Relaxed structures: HfSi on Cd2SeTe(110)

The contact is strained to fit the semiconductor's face, in one or more orientations, and the learned potential PET-MAD chose the terminations. DFT then relaxed each cell, with the semiconductor's middle held.

A periodic cell with two interfaces (Cd19Hf28Se13Si24Te10), relaxed in r2SCAN:
94
Lattice="0 6.3242 0 -9.0015 0 0 -4.1435 -0.8356 38.9439" pbc="T T T"
Te -6.751 1.581 0
Te -2.25 1.581 0
Cd -4.501 6.213 0
Cd 0 6.213 0
Cd -6.751 3.273 2.25
Cd -2.25 3.273 2.25
Se -9.002 4.744 2.25
Se -4.501 4.744 2.25
Te -6.751 1.581 4.5
Te -2.25 1.581 4.5
Cd -9.002 6.213 4.5
Cd -4.501 6.213 4.5
Cd -2.17 3.404 6.61
Se -4.546 4.587 6.564
Se -8.955 4.818 6.814
Cd -6.825 3.135 6.937
Cd -4.287 -0.119 8.575
Cd -9.177 0.215 8.921
Te -2.408 1.917 8.929
Te -6.604 1.29 9.109
Se -4.573 5.296 11.301
Se -9.888 0.063 11.584
Se -7.67 3.229 11.561
Cd -2.816 2.69 11.784
Hf -6.082 1.024 12.248
Hf -2.972 -0.146 13.267
Hf -9.057 1.895 13.327
Hf -6.013 4.12 13.352
Si -7.523 -0.223 14.127
Si -4.402 1.96 14.08
Si -1.515 4.015 14.105
Si -9.823 -0.151 14.908
Si -6.783 1.98 14.862
Si -3.788 4.123 14.864
Hf -5.237 -0.121 15.772
Hf -2.278 1.925 15.829
Hf -8.275 4.031 15.793
Hf -8.271 0.882 16.866
Hf -5.263 3.014 16.872
Hf -2.278 5.099 16.897
Si -6.806 5.183 17.735
Si -3.821 0.972 17.768
Si -9.817 3.073 17.757
Si -10.484 0.845 18.402
Si -7.484 2.952 18.378
Si -4.485 5.066 18.399
Hf -6.035 0.914 19.287
Hf -3.029 3.025 19.291
Hf -9.024 5.126 19.279
Hf -3.024 -0.135 20.369
Hf -9.022 1.972 20.365
Hf -6.034 4.075 20.353
Si -7.484 -0.21 21.257
Si -4.485 1.899 21.258
Si -10.48 4.011 21.255
Si -9.81 -0.089 21.885
Si -6.816 2.019 21.893
Si -3.815 4.126 21.884
Hf -5.271 -0.157 22.782
Hf -11.266 1.956 22.774
Hf -8.268 4.061 22.787
Hf -8.266 0.88 23.869
Hf -5.274 2.996 23.861
Hf -11.258 5.103 23.853
Si -3.787 0.944 24.712
Si -9.795 3.047 24.729
Si -6.79 5.144 24.743
Si -4.467 5.077 25.441
Si -10.493 0.837 25.457
Si -7.499 2.941 25.483
Hf -5.998 0.931 26.175
Hf -3.029 3.026 26.177
Hf -9.025 5.132 26.216
Hf -5.967 4.04 27.331
Hf -3.02 -0.112 27.419
Hf -9.119 1.944 27.406
Se -4.537 1.973 28.179
Se -10.553 4.062 28.161
Te -7.426 -0.088 28.448
Cd -7.764 3.381 29.688
Cd -4.34 4.919 29.763
Te -10.542 0.729 29.87
Cd -10.97 2.346 32.059
Se -8.76 3.965 32.196
Se -4.173 3.901 32.255
Cd -6.5 2.77 32.584
Te -10.895 0.745 34.444
Te -6.394 0.745 34.444
Cd -8.644 5.377 34.444
Cd -4.143 5.377 34.444
Cd -10.895 2.438 36.694
Cd -6.394 2.438 36.694
Se -8.644 3.908 36.694
Se -4.143 3.908 36.694
